Relaxed structures: C2/m Y2Si2O7(110) on R-3 CaPtF6(10-11)

2 cells of Y2Si2O7(110) on 2 of CaPtF6(10-11), with [1-10] along [01-1-1]; the film is strained by +2.4% and −2.8% in the plane and +0.0% along its normal. The learned potential PET-MAD placed the film on the substrate, for up to three pairs of terminations. DFT then relaxed up to 6 Å on each side of the interface, with the rest of the substrate held and the rest of the film rigid, and the same atoms of each slab alone.

The interface (10 Ca, 60 F, 56 O, 10 Pt, 16 Si and 16 Y atoms), relaxed in r2SCAN+rVV10:
168
Lattice="-2.5338 5.1922 0 -7.6013 -5.1922 0 0 0 56" pbc="T T F"
F -3.488 -2.348 6.942
F -7.087 -2.206 7.247
F -4.114 0.844 7.426
Ca -5.15 -1.13 7.847
F -9.098 0.367 8.14
F -3.74 3.59 8.188
Pt -4.99 2.211 8.484
F -1.608 1.298 8.584
F -6.246 0.644 8.802
Pt -7.408 -3.271 8.867
F -5.576 -2.771 9.335
F -3.381 -1.527 9.466
F -8.167 -1.677 9.709
F -4.084 1.515 10.041
F -7.472 -4.26 10.524
Ca -7.721 0.289 10.629
Ca -2.311 0.257 10.618
F -3.316 3.929 11.075
F -5.806 -0.92 11.159
F -6.769 1.979 11.822
F -1.69 1.96 11.911
F -8.571 -0.597 12.529
F -3.504 -0.597 12.529
Pt -5.068 -1.731 12.773
Pt -2.534 3.461 12.773
F -6.631 -2.866 13.018
F -4.098 2.327 13.018
F -5.923 -0.252 13.706
F -0.856 -0.252 13.706
F -4.359 -2.448 14.44
F -1.825 2.744 14.44
Ca -7.601 -3.709 14.879
Ca -5.068 1.483 14.879
F -8.31 0.222 15.318
F -3.242 0.222 15.318
F -6.746 -1.975 16.051
F -4.212 3.217 16.051
F -6.037 0.639 16.74
F -0.97 0.639 16.74
Pt -7.601 -0.495 16.984
Pt -2.534 -0.495 16.984
F -9.165 -1.629 17.228
F -4.098 -1.629 17.228
F -8.457 0.985 17.917
F -3.389 0.985 17.917
F -6.893 -1.212 18.651
F -1.825 -1.212 18.651
Ca -5.067 -2.473 19.09
Ca -2.534 2.719 19.09
F -8.31 -3.734 19.529
F -5.776 1.458 19.529
F -9.279 -0.738 20.262
F -4.212 -0.738 20.262
F -6.037 -3.317 20.951
F -3.504 1.876 20.951
Pt -7.601 -4.451 21.195
Pt -5.067 0.741 21.195
F -6.631 -0.393 21.439
F -1.564 -0.393 21.439
F -8.452 -2.986 22.134
F -5.913 2.216 22.128
F -9.442 0.014 22.85
F -4.364 0.026 22.854
Ca -2.516 -1.208 23.223
Ca -7.635 -1.276 23.386
F -3.224 2.805 23.82
F -5.888 -2.591 23.963
F -6.83 0.442 24.505
F -1.884 0.539 24.584
F -3.389 -2.088 25.084
F -8.65 -2.045 25.277
Pt -4.97 -3.25 25.543
Pt -2.645 2.068 25.524
F -4.195 0.931 25.732
F -6.46 -4.324 25.983
F -5.511 -1.696 26.567
F -3.437 3.484 26.625
Ca -3.332 -0.81 27.001
F -6.497 1.382 27.126
F -2.155 1.331 27.255
O -4.548 -0.062 28.739
O -8.112 -1.999 28.842
O -2.12 -0.952 28.939
O -6.084 -3.901 29.081
Y -2.677 3.207 29.104
Y -6.759 0.211 29.158
Si -7.052 -2.84 29.78
Si -3.303 -0.192 29.776
O -2.933 1.335 30.238
O -6.344 -1.54 30.487
O -7.781 -3.673 31.022
O -3.618 -1.054 31.115
O -6.224 1.316 31.087
O -2.439 3.959 31.137
Si -7.416 -5.013 31.951
Si -6.089 2.701 31.951
Y -2.636 1.847 32.444
Y -6.43 -0.764 32.515
O -8.501 0.247 32.672
O -4.674 2.722 32.749
O -4.781 -2.238 33.005
O -1.015 0.375 33.033
O -7.295 -2.206 34.1
O -3.494 0.391 34.1
O -6.128 0.643 34.146
O -2.327 3.239 34.146
Y -5.602 -3.624 34.521
Y -1.802 -1.028 34.521
Si -8.582 -1.86 35.033
Si -4.781 0.737 35.033
O -8.465 -0.397 35.742
O -4.664 2.199 35.742
O -4.878 -0.422 36.184
O -1.077 2.174 36.184
O -5.088 -3.045 36.623
O -1.287 -0.448 36.623
Si -4.971 -1.583 37.333
Si -1.171 1.013 37.333
Y -7.952 0.179 37.845
Y -4.151 2.776 37.845
O -7.425 -4.087 38.22
O -3.624 -1.491 38.22
O -6.258 -1.238 38.267
O -2.458 1.358 38.267
O -8.722 -1.25 39.484
O -4.921 1.346 39.484
O -7.555 1.599 39.53
O -3.754 4.195 39.53
Y -7.029 -2.669 39.904
Y -3.228 -0.073 39.904
Si -6.208 1.692 40.417
Si -2.407 4.288 40.417
O -7.357 -4.634 41.125
O -3.557 -2.038 41.125
O -6.304 0.534 41.568
O -2.504 3.13 41.568
O -6.514 -2.089 42.007
O -2.714 0.507 42.007
Si -6.398 -0.627 42.717
Si -2.597 1.969 42.717
Y -6.845 -4.057 43.229
Y -3.044 -1.461 43.229
O -5.051 -0.536 43.603
O -1.25 2.06 43.603
O -7.685 -0.283 43.651
O -3.884 2.313 43.651
O -6.374 2.326 44.783
O -2.573 4.922 44.783
O -6.479 -2.704 45.022
O -2.678 -0.108 45.022
Y -8.508 -1.707 45.272
Y -4.707 0.889 45.272
Si -5.071 -2.603 45.819
Si -1.27 -0.007 45.819
O -5.007 -1.128 46.532
O -1.206 1.468 46.532
O -7.425 1.375 46.905
O -3.624 3.971 46.905
O -8.311 -1.049 47.385
O -4.51 1.547 47.385
Si -7.918 0.381 48.141
Si -4.117 2.978 48.141
Y -8.415 -2.919 48.497
Y -4.614 -0.323 48.497
O -6.638 -4.09 48.852
O -2.837 -1.494 48.852
O -6.677 -0.085 49.082
O -2.876 2.511 49.082

The strained slab of C2/m Y2Si2O7(110) alone (56 O, 16 Si and 16 Y atoms), relaxed in r2SCAN+rVV10:
88
Lattice="-2.5338 5.1922 0 -7.6013 -5.1922 0 0 0 33.6" pbc="T T F"
O -8.294 -2.419 6.606
O -4.494 0.177 6.606
O -5.803 -3.593 6.837
O -2.003 -0.997 6.837
Y -6.553 0.435 7.171
Y -2.753 3.031 7.171
Si -7.052 -2.868 7.548
Si -3.252 -0.272 7.548
O -6.652 -1.434 8.289
O -2.851 1.163 8.288
O -7.544 -3.85 8.793
O -3.743 -1.253 8.794
O -6.152 1.238 9.139
O -2.351 3.835 9.139
Si -9.888 0.113 9.862
Si -6.087 2.709 9.862
Y -6.448 -0.785 10.406
Y -2.648 1.811 10.406
O -8.477 0.209 10.654
O -4.676 2.805 10.654
O -4.786 -2.226 10.9
O -0.985 0.37 10.9
O -7.276 -2.209 12.025
O -3.476 0.387 12.025
O -6.109 0.64 12.072
O -2.309 3.236 12.072
Y -5.584 -3.627 12.446
Y -1.783 -1.031 12.446
Si -8.563 -1.863 12.958
Si -4.763 0.733 12.958
O -8.446 -0.4 13.667
O -4.645 2.196 13.667
O -8.66 -3.021 14.11
O -4.859 -0.425 14.11
O -5.069 -3.048 14.548
O -1.268 -0.452 14.548
Si -4.953 -1.586 15.259
Si -1.152 1.01 15.259
Y -7.933 0.176 15.771
Y -4.133 2.772 15.771
O -7.407 -4.09 16.145
O -3.606 -1.494 16.145
O -6.24 -1.241 16.192
O -2.439 1.355 16.192
O -8.703 -1.253 17.409
O -4.902 1.343 17.409
O -7.536 1.596 17.455
O -3.735 4.192 17.455
Y -7.01 -2.672 17.83
Y -3.21 -0.076 17.83
Si -6.189 1.689 18.342
Si -2.389 4.285 18.342
O -7.339 -4.637 19.051
O -3.538 -2.041 19.051
O -6.286 0.531 19.494
O -2.485 3.127 19.494
O -6.496 -2.092 19.932
O -2.695 0.504 19.932
Si -6.379 -0.63 20.642
Si -2.579 1.966 20.642
Y -6.826 -4.061 21.154
Y -3.025 -1.464 21.154
O -5.033 -0.539 21.529
O -1.232 2.057 21.529
O -7.666 -0.286 21.576
O -3.866 2.31 21.576
O -6.355 2.323 22.708
O -2.555 4.919 22.708
O -6.46 -2.707 22.948
O -2.66 -0.111 22.948
Y -8.489 -1.71 23.197
Y -4.689 0.886 23.197
Si -5.052 -2.606 23.744
Si -1.252 -0.01 23.744
O -4.988 -1.131 24.457
O -1.188 1.465 24.457
O -7.406 1.372 24.83
O -3.606 3.968 24.83
O -8.292 -1.052 25.311
O -4.491 1.544 25.311
Si -7.899 0.378 26.066
Si -4.099 2.974 26.066
Y -8.396 -2.922 26.422
Y -4.595 -0.326 26.422
O -6.619 -4.093 26.778
O -2.818 -1.497 26.778
O -6.658 -0.088 27.008
O -2.858 2.508 27.008
